Relaxed structures: R-3m NaHoS2(10-14) on F-43m InP(110)

3 cells of NaHoS2(10-14) on 4 of InP(110), with [20-2-1] along [1-10]; the film is strained by +4.4% and −0.2% in the plane and −0.8% along its normal. The learned potential PET-MAD placed the film on the substrate, for up to three pairs of terminations. DFT then relaxed up to 6 Å on each side of the interface, with the rest of the substrate held and the rest of the film rigid, and the same atoms of each slab alone.

The interface (21 Ho, 44 In, 21 Na, 44 P and 42 S atoms), relaxed in r2SCAN+rVV10:
172
Lattice="8.3241 0 0 0 11.772 0 0 0 53.76" pbc="T T F"
P 2.079 4.235 6.61
P 6.241 4.235 6.61
P 2.079 10.121 6.61
P 6.241 10.121 6.61
In 4.16 5.468 7.271
In 8.322 5.468 7.271
In 4.16 11.354 7.271
In 8.322 11.354 7.271
In 2.084 2.93 8.831
In 6.246 2.93 8.831
In 2.084 8.816 8.831
In 6.246 8.816 8.831
P 0.002 1.466 8.931
P 4.164 1.466 8.931
P 0.002 7.352 8.931
P 4.164 7.352 8.931
P 2.082 4.383 10.965
P 6.244 4.383 10.965
In 0.002 5.865 11.025
In 4.164 5.865 11.025
P 2.082 10.269 10.965
P 6.244 10.269 10.965
In 0.002 11.752 11.025
In 4.164 11.752 11.025
P 0 1.472 13.071
P 4.162 1.472 13.071
In 2.081 2.943 13.071
In 6.243 2.943 13.071
P 0 7.358 13.071
P 4.162 7.358 13.071
In 2.081 8.829 13.071
In 6.243 8.829 13.071
In 0 0 15.152
In 4.162 0 15.152
P 2.081 4.415 15.152
P 6.243 4.415 15.152
In 0 5.886 15.152
In 4.162 5.886 15.152
P 2.081 10.3 15.152
P 6.243 10.3 15.152
P 0 1.472 17.233
P 4.162 1.472 17.233
In 2.081 2.943 17.233
In 6.243 2.943 17.233
P 0 7.358 17.233
P 4.162 7.358 17.233
In 2.081 8.829 17.233
In 6.243 8.829 17.233
In 0 0 19.314
In 4.162 0 19.314
P 2.081 4.415 19.314
P 6.243 4.415 19.314
In 0 5.886 19.314
In 4.162 5.886 19.314
P 2.081 10.3 19.314
P 6.243 10.3 19.314
P 0 1.472 21.395
P 4.162 1.472 21.395
In 2.081 2.943 21.395
In 6.243 2.943 21.395
P 0 7.358 21.395
P 4.162 7.358 21.395
In 2.081 8.829 21.395
In 6.243 8.829 21.395
P 2.074 4.502 23.414
P 6.237 4.491 23.423
In 0.001 11.711 23.442
In 4.15 11.694 23.422
In 4.155 5.962 23.524
In 8.317 5.964 23.536
P 2.069 10.229 23.508
P 6.243 10.237 23.513
P 0.015 1.501 25.437
P 4.127 1.508 25.4
In 6.239 2.882 25.366
In 2.066 2.979 25.419
P 8.321 7.333 25.748
P 4.137 7.384 25.7
In 6.251 8.831 25.671
In 2.045 8.886 25.705
In 4.091 11.666 27.314
In 4.113 5.487 27.418
In 0.024 0.059 27.507
P 6.202 4.129 27.528
In 0.01 5.461 27.549
P 2.087 4.083 27.663
P 6.236 10.41 27.673
P 2.043 10.324 27.795
S 8.128 1.329 29.902
Ho 6.262 3.343 30.206
S 8.166 5.436 30.243
S 4.368 1.34 30.268
Na 2.071 3.236 30.305
S 4.37 5.438 30.354
Na 2.041 7.444 30.356
Ho 6.293 11.08 30.372
S 4.348 9.183 30.518
S 8.169 9.223 30.532
Na 2.046 11.084 30.465
Ho 6.328 7.375 30.57
S 6.153 3.361 32.946
Na 0.059 1.373 33.073
Ho 4.25 1.391 33.067
Na 0.099 5.329 33.102
Ho 4.211 5.313 33.094
S 6.142 11.232 33.096
S 2.315 3.344 33.151
S 6.144 7.249 33.165
S 2.326 7.274 33.206
Na 0.07 9.254 33.207
Ho 4.23 9.256 33.152
S 2.324 11.229 33.2
S 4.161 1.384 35.842
S 4.161 5.308 35.842
S 4.161 9.232 35.842
Ho 2.231 3.362 35.9
Na 6.391 3.363 35.899
Ho 2.231 7.286 35.9
Na 6.391 7.287 35.899
Ho 2.231 11.21 35.9
Na 6.391 11.211 35.899
S 0.295 1.42 35.958
S 0.295 5.344 35.958
S 0.295 9.268 35.958
S 2.135 3.346 38.617
S 2.135 7.27 38.617
S 2.135 11.194 38.617
Ho 0.204 1.4 38.675
Na 4.364 1.401 38.675
S 6.593 3.382 38.734
Ho 0.204 5.324 38.675
Na 4.364 5.325 38.675
S 6.593 7.306 38.734
Ho 0.204 9.248 38.675
Na 4.364 9.249 38.675
S 6.593 11.23 38.734
S 0.109 1.384 41.393
S 0.109 5.308 41.393
S 0.109 9.232 41.393
S 4.567 1.42 41.509
Na 2.338 3.363 41.45
Ho 6.502 3.362 41.451
S 4.567 5.344 41.509
Na 2.338 7.287 41.45
Ho 6.502 7.286 41.451
S 4.567 9.268 41.509
Na 2.338 11.211 41.45
Ho 6.502 11.21 41.451
S 2.541 3.368 44.244
S 6.406 3.368 44.194
S 2.541 7.292 44.244
S 6.406 7.292 44.194
S 2.541 11.216 44.244
S 6.406 11.216 44.194
Na 0.291 1.403 44.272
Ho 4.497 1.405 44.27
Na 0.291 5.327 44.272
Ho 4.497 5.329 44.27
Na 0.291 9.252 44.272
Ho 4.497 9.253 44.27
Ho 2.339 3.366 46.877
Ho 2.339 7.29 46.877
Ho 2.339 11.214 46.877
S 4.292 1.404 46.99
Na 6.656 3.366 47.045
S 4.292 5.328 46.99
Na 6.656 7.29 47.045
S 4.292 9.252 46.99
Na 6.656 11.214 47.045
S 0.534 1.403 47.136
S 0.534 5.327 47.136
S 0.534 9.251 47.136

The strained slab of R-3m NaHoS2(10-14) alone (21 Ho, 21 Na and 42 S atoms), relaxed in r2SCAN+rVV10:
84
Lattice="8.3241 0 0 0 11.772 0 0 0 30.24" pbc="T T F"
S 8.127 1.393 6.69
S 8.127 5.317 6.691
S 8.127 9.241 6.69
S 4.402 1.393 6.836
Na 2.005 3.354 6.772
S 4.402 5.317 6.836
Na 2.008 7.278 6.773
S 4.402 9.241 6.836
Na 2.005 11.201 6.77
Ho 6.334 3.355 6.966
Ho 6.333 7.279 6.966
Ho 6.333 11.203 6.966
Na 0.078 1.395 9.541
Ho 4.196 1.393 9.547
Na 0.081 5.318 9.541
Ho 4.197 5.317 9.548
Na 0.08 9.242 9.542
Ho 4.196 9.241 9.547
S 2.305 3.356 9.621
S 6.137 3.355 9.569
S 2.305 7.28 9.621
S 6.136 7.279 9.569
S 2.305 11.204 9.621
S 6.136 11.203 9.568
S 4.131 1.382 12.29
Ho 2.2 3.36 12.347
Na 6.36 3.361 12.347
S 4.131 5.306 12.29
Ho 2.2 7.284 12.347
Na 6.36 7.285 12.347
S 4.131 9.23 12.29
Ho 2.2 11.208 12.347
Na 6.36 11.209 12.347
S 0.265 1.418 12.406
S 0.265 5.342 12.406
S 0.265 9.266 12.406
Ho 0.174 1.398 15.123
Na 4.334 1.399 15.123
S 2.105 3.344 15.065
Ho 0.174 5.322 15.123
Na 4.334 5.323 15.123
S 2.105 7.268 15.065
Ho 0.174 9.246 15.123
Na 4.334 9.247 15.123
S 2.105 11.192 15.065
S 6.563 3.38 15.182
S 6.563 7.304 15.182
S 6.563 11.228 15.182
S 0.078 1.382 17.84
S 0.078 5.306 17.84
S 0.078 9.23 17.84
Na 2.308 3.361 17.898
Ho 6.472 3.36 17.898
Na 2.308 7.285 17.898
Ho 6.472 7.284 17.898
Na 2.308 11.209 17.898
Ho 6.472 11.208 17.898
S 4.537 1.418 17.957
S 4.537 5.342 17.957
S 4.537 9.266 17.957
S 6.376 3.366 20.642
S 6.376 7.29 20.642
S 6.376 11.214 20.642
Na 0.26 1.401 20.72
Ho 4.467 1.403 20.718
S 2.51 3.366 20.692
Na 0.26 5.325 20.72
Ho 4.467 5.327 20.718
S 2.51 7.29 20.692
Na 0.26 9.249 20.72
Ho 4.467 9.251 20.718
S 2.51 11.214 20.692
Ho 2.309 3.364 23.325
Ho 2.309 7.288 23.325
Ho 2.309 11.212 23.325
S 4.262 1.402 23.438
S 4.262 5.326 23.438
S 4.262 9.25 23.438
Na 6.626 3.364 23.492
Na 6.626 7.288 23.492
Na 6.626 11.212 23.492
S 0.504 1.401 23.584
S 0.504 5.325 23.584
S 0.504 9.249 23.584
